Relaxed structures: Fm-3m NbN(100) on P63/mmc Dy(0001)

6 cells of NbN(100) on 5 of Dy(0001), with [01-1] along [1-100]; the film is strained by +0.7% and −3.1% in the plane and +0.7% along its normal. The learned potential PET-MAD placed the film on the substrate, for up to three pairs of terminations. DFT then relaxed up to 6 Å on each side of the interface, with the rest of the substrate held and the rest of the film rigid, and the same atoms of each slab alone.

The interface (25 Dy, 36 N and 36 Nb atoms), relaxed in r2SCAN+rVV10:
97
Lattice="0 6.2698 0 -9.0497 -3.1349 0 0 0 38.4" pbc="T T F"
Dy -7.24 -2.103 6.597
Dy -5.43 1.032 6.597
Dy -1.81 1.032 6.597
Dy -3.62 4.167 6.597
Dy 0 4.167 6.597
Dy -5.429 -1.048 9.341
Dy -7.239 2.087 9.341
Dy -3.619 2.087 9.341
Dy 0.001 2.087 9.341
Dy -1.809 5.222 9.341
Dy -7.24 -2.09 12.2
Dy -5.43 1.045 12.2
Dy -1.81 1.045 12.2
Dy -3.62 4.18 12.2
Dy 0 4.18 12.2
Dy -9.035 -0.963 14.925
Dy -3.636 2.177 14.938
Dy -5.457 -0.937 14.988
Dy -7.223 2.191 14.972
Dy -1.813 5.218 14.979
Dy -1.788 0.975 17.66
Dy -7.479 -2.205 17.878
Dy -5.153 0.963 17.889
Dy -8.638 0.925 17.986
Dy -3.993 4.095 18.012
N -1.79 0.956 19.958
N -1.795 4.082 20.14
N -7.803 -2.183 20.203
N -7.902 0.955 20.246
N -4.829 0.973 20.219
N -4.728 4.103 20.279
Nb -6.337 -0.577 20.505
Nb -3.236 -0.504 20.475
Nb -0.341 2.411 20.473
Nb -3.219 2.454 20.484
Nb -6.307 2.553 20.502
Nb -0.363 5.71 20.473
Nb -7.777 -2.199 22.488
Nb -4.839 0.887 22.501
Nb -7.826 0.952 22.481
Nb -1.792 0.976 22.473
Nb -4.806 4.078 22.495
Nb -1.784 4.094 22.477
N -6.326 -0.635 22.687
N -3.301 -0.623 22.671
N -6.298 2.49 22.682
N -3.333 2.509 22.658
N -0.254 2.519 22.655
N -0.259 5.673 22.657
N -1.798 1.059 24.702
N -7.804 -2.302 24.752
N -4.795 0.82 24.757
N -7.837 1.065 24.759
N -1.775 3.961 24.759
N -4.807 4.206 24.77
Nb -6.456 -0.601 24.936
Nb -3.149 -0.631 24.925
Nb -6.169 2.51 24.922
Nb -3.436 2.516 24.925
Nb -0.156 2.498 24.926
Nb -0.415 5.665 24.932
Nb -7.816 -2.223 27.044
N -6.307 -0.655 27.044
N -3.291 -0.655 27.044
Nb -7.816 0.912 27.044
Nb -4.799 0.912 27.044
Nb -1.783 0.912 27.044
N -6.307 2.48 27.044
N -3.291 2.48 27.044
N -0.274 2.48 27.044
Nb -4.799 4.047 27.044
Nb -1.783 4.047 27.044
N -0.274 5.615 27.044
N -7.815 -2.221 29.216
N -7.815 0.913 29.216
N -4.798 0.913 29.216
N -1.782 0.913 29.216
N -4.798 4.048 29.216
N -1.782 4.048 29.216
Nb -6.307 -0.654 29.42
Nb -3.291 -0.654 29.42
Nb -6.307 2.481 29.42
Nb -3.291 2.481 29.42
Nb -0.274 2.481 29.42
Nb -0.274 5.616 29.42
Nb -7.808 -2.226 31.348
Nb -7.808 0.909 31.348
Nb -4.792 0.909 31.348
Nb -1.775 0.909 31.348
Nb -4.792 4.044 31.348
Nb -1.775 4.044 31.348
N -6.299 -0.657 31.631
N -3.283 -0.657 31.631
N -6.299 2.478 31.631
N -3.283 2.478 31.631
N -0.266 2.478 31.631
N -0.266 5.612 31.631

The strained slab of Fm-3m NbN(100) alone (36 N and 36 Nb atoms), relaxed in r2SCAN+rVV10:
72
Lattice="0 6.2698 0 -9.0497 -3.1349 0 0 0 25.6" pbc="T T F"
N -7.752 -2.265 7.099
N -7.774 0.891 7.102
N -4.736 0.87 7.1
N -1.741 0.891 7.102
N -4.758 4.026 7.102
N -1.719 4.005 7.099
Nb -6.259 -0.669 7.445
Nb -3.229 -0.703 7.441
Nb -6.246 2.432 7.441
Nb -0.213 2.432 7.441
Nb -3.243 2.466 7.445
Nb -0.226 5.601 7.445
Nb -7.884 -2.289 9.424
Nb -4.868 0.846 9.424
Nb -7.64 0.866 9.432
Nb -1.607 0.867 9.432
Nb -4.624 4.001 9.432
Nb -1.851 3.981 9.424
N -6.257 -0.84 9.529
N -3.233 -0.583 9.525
N -3.24 2.296 9.529
N -6.25 2.552 9.525
N -0.216 2.552 9.525
N -0.224 5.43 9.529
N -7.766 1.011 11.648
N -1.733 1.011 11.648
N -4.749 4.146 11.648
N -7.751 -2.379 11.651
N -4.734 0.756 11.651
N -1.718 3.891 11.651
Nb -6.388 -0.681 11.771
Nb -3.095 -0.685 11.766
Nb -6.111 2.45 11.766
Nb -0.078 2.45 11.766
Nb -3.372 2.454 11.771
Nb -0.355 5.589 11.771
Nb -7.745 -2.327 13.9
N -6.237 -0.759 13.9
N -3.221 -0.759 13.9
Nb -7.745 0.808 13.9
Nb -4.729 0.808 13.9
Nb -1.712 0.808 13.9
N -6.237 2.376 13.9
N -3.221 2.376 13.9
N -0.204 2.376 13.9
Nb -4.729 3.943 13.9
Nb -1.712 3.943 13.9
N -0.204 5.51 13.9
N -7.745 -2.326 16.072
N -7.745 0.809 16.072
N -4.728 0.809 16.072
N -1.712 0.809 16.072
N -4.728 3.944 16.072
N -1.712 3.944 16.072
Nb -6.237 -0.758 16.276
Nb -3.22 -0.758 16.276
Nb -6.237 2.377 16.276
Nb -3.22 2.377 16.276
Nb -0.204 2.377 16.276
Nb -0.204 5.512 16.276
Nb -7.738 -2.33 18.204
Nb -7.738 0.805 18.204
Nb -4.721 0.805 18.204
Nb -1.705 0.805 18.204
Nb -4.721 3.94 18.204
Nb -1.705 3.94 18.204
N -6.229 -0.761 18.487
N -3.212 -0.761 18.487
N -6.229 2.373 18.487
N -3.212 2.373 18.487
N -0.196 2.373 18.487
N -0.196 5.508 18.487
